Relaxed crystal structures

AlI3 (Pnma), relaxed in r2SCAN+rVV10:
{"group": "Pnma", "cell": {"a": 6.859, "b": 13.043, "c": 7.319}, "sites": [["Al", "4c", 0.347, 0.25, 0.4254], ["I", "4c", 0.7377, 0.25, 0.4217], ["I", "8d", 0.2429, 0.0871, 0.5697]]}

AlBr3 (C2/m), relaxed in r2SCAN+rVV10:
{"group": "C2/m", "cell": {"a": 6.33, "b": 10.958, "c": 6.53, "beta": 108.33}, "sites": [["Al", "4g", 0, 0.1666, 0], ["Br", "4i", 0.2203, 0, 0.2333], ["Br", "8j", 0.2517, 0.3232, 0.2309]]}

PbAl2I8 (P2/c), relaxed in r2SCAN+rVV10:
{"group": "P2/c", "cell": {"a": 7.54, "b": 8.832, "c": 14.025, "beta": 89.77}, "sites": [["Pb", "2e", 0, 0.9796, 0.25], ["Al", "4g", 0.1836, 0.265, 0.4409], ["I", "4g", 0.8572, 0.2386, 0.3899], ["I", "4g", 0.3457, 0.0249, 0.3802], ["I", "4g", 0.3248, 0.4961, 0.3726], ["I", "4g", 0.204, 0.2789, 0.6235]]}

SrAl2I8 (P2/c), relaxed in r2SCAN+rVV10:
{"group": "P2/c", "cell": {"a": 8.262, "b": 8.003, "c": 14.249, "beta": 98.83}, "sites": [["Sr", "2e", 0, 0.8698, 0.25], ["Al", "4g", 0.1822, 0.2691, 0.4355], ["I", "4g", 0.8841, 0.189, 0.3881], ["I", "4g", 0.3534, 0.0426, 0.3705], ["I", "4g", 0.248, 0.5534, 0.3707], ["I", "4g", 0.2645, 0.2984, 0.6153]]}

AlI3 (P21/c), relaxed in r2SCAN+rVV10:
{"group": "P2_1/c", "cell": {"a": 9.209, "b": 6.017, "c": 12.587, "beta": 109.97}, "sites": [["Al", "4e", 0.1827, 0.4884, 0.296], ["I", "4e", 0.0003, 0.2388, 0.1299], ["I", "4e", 0.3275, 0.722, 0.204], ["I", "4e", 0.3237, 0.2545, 0.4613]]}

AlI3 (Imm2), relaxed in r2SCAN+rVV10:
{"group": "Imm2", "cell": {"a": 4.111, "b": 12.834, "c": 6.068}, "sites": [["Al", "2a", 0, 0, 0], ["I", "2b", 0.5, 0, 0.2838], ["I", "4d", 0, 0.1651, 0.7886]]}

AlBr3 (Imm2), relaxed in r2SCAN+rVV10:
{"group": "Imm2", "cell": {"a": 3.773, "b": 11.782, "c": 5.582}, "sites": [["Al", "2a", 0, 0, 0], ["Br", "2b", 0.5, 0, 0.2774], ["Br", "4d", 0, 0.1629, 0.7932]]}

BiAlSCl4 (I-4), relaxed in r2SCAN+rVV10:
{"group": "I-4", "cell": {"a": 11.78, "c": 11.017}, "sites": [["Bi", "8g", 0.0621, 0.1557, 0.1186], ["Al", "8g", 0.0712, 0.3036, 0.4649], ["S", "8g", 0.055, 0.141, 0.8741], ["Cl", "8g", 0.0521, 0.1352, 0.3868], ["Cl", "8g", 0.0886, 0.6321, 0.521], ["Cl", "8g", 0.106, 0.6537, 0.1809], ["Cl", "8g", 0.1807, 0.3028, 0.6213]]}
